Relaxed structures: HfS2 on ZnPS3

In the stack, the two sheets are strained by up to about 3% to share a cell.

The stack (Hf19P14S80Zn14), relaxed in r2SCAN+rVV10:
127
Lattice="15.7692 0 0 -7.8846 13.6565 0 0 0 23.4632" pbc="T T F"
S 8.653 0.663 7.005
S 11.989 1.306 7.002
S -0.372 1.923 6.999
S 3.022 2.614 7.002
S 6.36 3.257 7.004
S 9.763 3.875 7.001
S -2.61 4.567 7.002
S 0.728 5.21 7
S 4.133 5.825 7.005
S 7.527 6.515 7.004
S 10.865 7.159 7.006
S -1.499 7.777 7.003
S 1.895 8.467 7.003
S 5.232 9.11 7.004
S 8.639 9.727 7.003
S -3.736 10.417 7.002
S -0.399 11.061 7.004
S 3.005 11.678 7.002
S 6.4 12.368 6.999
S -6.031 13.011 7.002
S -2.625 13.628 7.003
P 10.136 1.95 7.504
P 4.506 3.898 7.506
P -1.126 5.851 7.503
P 9.009 7.801 7.508
P 3.377 9.752 7.506
P -2.254 11.702 7.506
P 7.883 13.653 7.499
Zn 3.38 0.649 8.6
Zn 6.757 1.299 8.605
Zn 13.516 2.601 8.597
Zn 1.126 3.251 8.599
Zn 7.885 4.551 8.605
Zn 11.263 5.201 8.603
Zn 2.252 6.502 8.603
Zn 5.632 7.153 8.606
Zn -3.379 8.454 8.604
Zn -0.001 9.104 8.604
Zn 6.757 10.404 8.601
Zn -5.631 11.053 8.602
Zn 1.126 12.354 8.603
Zn 4.504 13.004 8.599
P 10.137 1.953 9.692
P 4.508 3.895 9.696
P -1.123 5.851 9.692
P 9.008 7.802 9.698
P 3.374 9.752 9.695
P -2.254 11.701 9.696
P 7.882 13.652 9.685
S 10.507 0.028 10.199
S 13.91 0.645 10.176
S 1.484 1.275 10.186
S 4.877 1.963 10.195
S 8.286 2.597 10.203
S 11.626 3.241 10.183
S -0.747 3.919 10.18
S 2.653 4.533 10.199
S 5.989 5.18 10.206
S 9.381 5.876 10.206
S -2.975 6.493 10.203
S 0.364 7.131 10.197
S 3.748 7.825 10.205
S 7.149 8.443 10.2
S 10.491 9.085 10.205
S -1.882 9.773 10.204
S 1.521 10.398 10.201
S 4.855 11.043 10.192
S 8.243 11.723 10.187
S -4.114 12.337 10.194
S -0.773 12.988 10.204
S 14.006 0.407 13.596
S 7.779 1.126 13.58
S 1.554 1.853 13.593
S 11.096 2.56 13.587
S 4.872 3.288 13.58
S -1.356 4.002 13.591
S 8.193 4.72 13.577
S 1.965 5.446 13.584
S 11.511 6.159 13.581
S 5.29 6.879 13.577
S -0.939 7.597 13.581
S 8.614 8.314 13.58
S 2.386 9.033 13.58
S -3.839 9.755 13.58
S 5.711 10.469 13.584
S -0.519 11.189 13.578
S -6.741 11.913 13.589
S 2.801 12.622 13.585
S -3.422 13.351 13.583
Hf 0.31 0.17 15.031
Hf 9.853 0.887 15.026
Hf 3.63 1.607 15.026
Hf 13.173 2.326 15.03
Hf 6.951 3.045 15.022
Hf 0.725 3.765 15.029
Hf 10.267 4.483 15.023
Hf 4.044 5.203 15.023
Hf -2.182 5.921 15.026
Hf 7.363 6.637 15.021
Hf 1.139 7.357 15.025
Hf 10.686 8.077 15.024
Hf 4.462 8.793 15.023
Hf -1.765 9.514 15.023
Hf 7.781 10.233 15.025
Hf 1.555 10.951 15.025
Hf -4.668 11.67 15.026
Hf 4.874 12.386 15.028
Hf -1.349 13.108 15.023
S 11.928 0.647 16.468
S 5.707 1.368 16.466
S -0.523 2.087 16.472
S 9.022 2.806 16.467
S 2.801 3.525 16.469
S 12.339 4.245 16.469
S 6.118 4.96 16.466
S -0.108 5.682 16.468
S 9.437 6.399 16.466
S 3.216 7.118 16.467
S -3.009 7.84 16.468
S 6.538 8.554 16.466
S 0.311 9.275 16.467
S 9.856 9.995 16.468
S 3.632 10.706 16.469
S -2.592 11.432 16.467
S 6.951 12.146 16.47
S 0.726 12.868 16.469
S -5.499 13.589 16.469
